Relaxed structures: Pb(001) on CaO(001) (rock salt structure)

The metal film is strained to fit the substrate, and the learned potential PET-MAD placed it. DFT then relaxed the substrate's upper half and the film's two nearest planes, with the rest of the film rigid.

The interface (40 Ca, 40 O and 36 Pb atoms), relaxed in r2SCAN+rVV10:
116
Lattice="3.3798 10.1394 0 -10.1394 3.3798 0 0 0 28.8933" pbc="T T F"
O 0 -0.001 5.522
Ca -5.07 1.689 5.5
Ca -1.69 1.689 5.5
O -6.76 3.379 5.522
O -3.38 3.379 5.522
O 0 3.379 5.522
Ca -8.449 5.069 5.5
Ca -5.07 5.069 5.5
Ca -1.69 5.069 5.5
Ca 1.69 5.069 5.5
O -6.76 6.759 5.522
O -3.38 6.759 5.522
O 0 6.759 5.522
Ca -5.07 8.449 5.5
Ca -1.69 8.449 5.5
Ca 1.69 8.449 5.5
O -6.76 10.139 5.522
O -3.38 10.139 5.522
O 0 10.139 5.522
Ca -5.07 11.829 5.5
Ca 0 0 7.859
O -5.07 1.69 7.859
O -1.69 1.69 7.859
Ca -6.76 3.38 7.859
Ca -3.38 3.38 7.859
Ca 0 3.38 7.859
O -8.45 5.07 7.859
O -5.07 5.07 7.859
O -1.69 5.07 7.859
O 1.69 5.07 7.859
Ca -6.76 6.76 7.859
Ca -3.38 6.76 7.859
Ca 0 6.76 7.859
O -5.07 8.45 7.859
O -1.69 8.45 7.859
O 1.69 8.45 7.859
Ca -6.76 10.139 7.859
Ca -3.38 10.139 7.859
Ca 0 10.139 7.859
O -5.07 11.829 7.859
Ca -5.076 5.072 10.246
Ca -5.072 8.449 10.243
Ca -1.692 8.451 10.243
Ca 1.692 8.451 10.248
Ca -5.071 11.826 10.243
Ca -1.699 11.83 10.244
O -0.013 0.017 10.287
Ca -1.695 1.688 10.274
O -6.767 3.382 10.262
O -3.357 3.384 10.295
O -0.014 3.379 10.318
Ca -8.448 5.061 10.268
Ca -1.688 5.074 10.274
O -3.366 6.747 10.27
O -0.002 6.741 10.287
O -6.773 6.756 10.278
Ca -8.442 8.447 10.268
O -6.768 10.131 10.263
O -3.381 10.138 10.251
O 0.009 10.154 10.271
O -5.074 1.693 12.549
O -5.074 5.073 12.549
O -5.075 8.446 12.548
O -1.689 8.445 12.546
O 1.69 8.453 12.55
Ca -6.774 3.357 12.641
Ca -3.468 3.401 12.643
O -8.456 5.054 12.633
Ca -3.399 6.811 12.631
Ca 0.035 6.824 12.645
Ca -6.73 10.132 12.634
Ca -3.388 10.144 12.62
Ca -0.052 10.123 12.634
O -5.074 11.825 12.551
Ca 0.048 3.362 12.665
Ca -6.717 6.734 12.656
O -8.443 8.444 12.662
Ca -6.757 13.456 12.658
O -1.706 1.696 12.764
O -1.684 5.075 12.755
Pb -1.934 1.916 15.342
Pb -1.461 5.201 15.304
Pb -8.285 8.162 15.563
Pb -8.768 4.781 15.7
Pb -5.392 3.378 15.938
Pb -4.383 6.756 15.949
Pb 0.147 8.927 15.932
Pb -6.642 11.272 15.936
Pb -3.242 10.133 16.029
Pb -6.687 5.693 18.033
Pb 2.462 10.183 18.029
Pb 0.089 3.396 18.13
Pb -3.246 4.488 18.125
Pb 1.236 6.728 18.105
Pb -2.15 7.858 18.106
Pb -5.547 9.054 18.108
Pb -0.949 11.251 18.084
Pb -4.359 12.452 18.076
Pb -2.134 2.258 20.627
Pb -5.513 3.384 20.627
Pb -8.893 4.511 20.627
Pb -1.007 5.637 20.627
Pb -4.387 6.764 20.627
Pb -7.766 7.891 20.627
Pb 0.12 9.017 20.627
Pb -3.26 10.144 20.627
Pb -6.64 11.27 20.627
Pb 0.12 3.384 23.104
Pb -3.26 4.511 23.104
Pb -6.64 5.637 23.104
Pb 1.246 6.764 23.104
Pb -2.134 7.891 23.104
Pb -5.513 9.017 23.104
Pb 2.373 10.144 23.104
Pb -1.007 11.27 23.104
Pb -4.387 12.397 23.104

The strained film alone (36 Pb atoms), relaxed in r2SCAN+rVV10:
36
Lattice="3.3798 10.1394 0 -10.1394 3.3798 0 0 0 28.8933" pbc="T T F"
Pb -2.149 2.231 15.779
Pb -5.497 3.38 15.826
Pb -8.913 4.535 15.819
Pb -0.984 5.618 15.821
Pb -4.386 6.759 15.828
Pb -7.725 7.887 15.835
Pb 0.117 9.029 15.826
Pb -3.266 10.145 15.837
Pb -6.632 11.29 15.828
Pb -3.244 4.516 18.042
Pb -6.642 5.636 18.037
Pb 1.249 6.776 18.048
Pb -5.53 9.01 18.038
Pb 2.377 10.161 18.041
Pb -1.006 11.272 18.049
Pb -4.384 12.404 18.046
Pb 0.13 3.405 18.063
Pb -2.141 7.892 18.053
Pb -2.134 2.258 20.627
Pb -5.513 3.384 20.627
Pb -8.893 4.511 20.627
Pb -1.007 5.637 20.627
Pb -4.387 6.764 20.627
Pb -7.766 7.891 20.627
Pb 0.12 9.017 20.627
Pb -3.26 10.144 20.627
Pb -6.64 11.27 20.627
Pb 0.12 3.384 23.104
Pb -3.26 4.511 23.104
Pb -6.64 5.637 23.104
Pb 1.246 6.764 23.104
Pb -2.134 7.891 23.104
Pb -5.513 9.017 23.104
Pb 2.373 10.144 23.104
Pb -1.007 11.27 23.104
Pb -4.387 12.397 23.104

The substrate's slab alone (40 Ca and 40 O atoms), relaxed in r2SCAN+rVV10:
80
Lattice="3.3798 10.1394 0 -10.1394 3.3798 0 0 0 28.8933" pbc="T T F"
O 0 -0.001 5.522
Ca -5.07 1.689 5.5
Ca -1.69 1.689 5.5
O -6.76 3.379 5.522
O -3.38 3.379 5.522
O 0 3.379 5.522
Ca -8.449 5.069 5.5
Ca -5.07 5.069 5.5
Ca -1.69 5.069 5.5
Ca 1.69 5.069 5.5
O -6.76 6.759 5.522
O -3.38 6.759 5.522
O 0 6.759 5.522
Ca -5.07 8.449 5.5
Ca -1.69 8.449 5.5
Ca 1.69 8.449 5.5
O -6.76 10.139 5.522
O -3.38 10.139 5.522
O 0 10.139 5.522
Ca -5.07 11.829 5.5
Ca 0 0 7.859
O -5.07 1.69 7.859
O -1.69 1.69 7.859
Ca -6.76 3.38 7.859
Ca -3.38 3.38 7.859
Ca 0 3.38 7.859
O -8.45 5.07 7.859
O -5.07 5.07 7.859
O -1.69 5.07 7.859
O 1.69 5.07 7.859
Ca -6.76 6.76 7.859
Ca -3.38 6.76 7.859
Ca 0 6.76 7.859
O -5.07 8.45 7.859
O -1.69 8.45 7.859
O 1.69 8.45 7.859
Ca -6.76 10.139 7.859
Ca -3.38 10.139 7.859
Ca 0 10.139 7.859
O -5.07 11.829 7.859
O 0 0 10.268
Ca -5.07 1.69 10.256
Ca -1.69 1.69 10.256
O -6.76 3.38 10.268
O -3.38 3.38 10.268
O 0 3.38 10.268
Ca -8.45 5.069 10.256
Ca -5.07 5.07 10.256
Ca -1.69 5.07 10.256
Ca 1.69 5.07 10.256
O -6.76 6.759 10.268
O -3.38 6.759 10.268
O 0 6.759 10.268
Ca -5.07 8.449 10.256
Ca -1.69 8.449 10.256
Ca 1.69 8.449 10.256
O -6.76 10.139 10.268
O -3.38 10.139 10.268
O 0 10.139 10.268
Ca -5.07 11.829 10.256
Ca 0 0 12.62
O -5.07 1.69 12.596
O -1.69 1.69 12.596
Ca -6.76 3.38 12.62
Ca -3.38 3.38 12.62
Ca 0 3.38 12.62
O -8.45 5.069 12.596
O -5.07 5.069 12.596
O -1.69 5.069 12.596
O 1.69 5.07 12.596
Ca -6.76 6.759 12.62
Ca -3.38 6.759 12.62
Ca 0 6.759 12.62
O -5.07 8.449 12.596
O -1.69 8.449 12.596
O 1.69 8.449 12.596
Ca -6.76 10.139 12.62
Ca -3.38 10.139 12.62
Ca 0 10.139 12.62
O -5.07 11.829 12.596

The strained film alone (36 Pb atoms), relaxed in r2SCAN+rVV10:
36
Lattice="3.3798 10.1394 0 -10.1394 3.3798 0 0 0 28.8933" pbc="T T F"
Pb -2.148 2.21 15.028
Pb -5.527 3.337 15.028
Pb -8.907 4.463 15.028
Pb -1.021 5.59 15.028
Pb -4.401 6.717 15.028
Pb -7.781 7.843 15.028
Pb 0.106 8.97 15.028
Pb -3.274 10.096 15.028
Pb -6.654 11.223 15.028
Pb 0.106 3.338 17.267
Pb -3.274 4.465 17.267
Pb -6.654 5.591 17.267
Pb 1.232 6.718 17.267
Pb -2.147 7.844 17.267
Pb -5.527 8.971 17.267
Pb 2.359 10.098 17.267
Pb -1.021 11.224 17.267
Pb -4.401 12.351 17.267
Pb -2.146 2.214 19.858
Pb -5.526 3.341 19.858
Pb -8.906 4.467 19.858
Pb -1.02 5.594 19.858
Pb -4.399 6.721 19.858
Pb -7.779 7.847 19.858
Pb 0.107 8.974 19.858
Pb -3.273 10.101 19.858
Pb -6.653 11.227 19.858
Pb 0.107 3.341 22.335
Pb -3.273 4.468 22.335
Pb -6.653 5.594 22.335
Pb 1.234 6.721 22.335
Pb -2.146 7.847 22.335
Pb -5.526 8.974 22.335
Pb 2.36 10.101 22.335
Pb -1.02 11.227 22.335
Pb -4.399 12.354 22.335
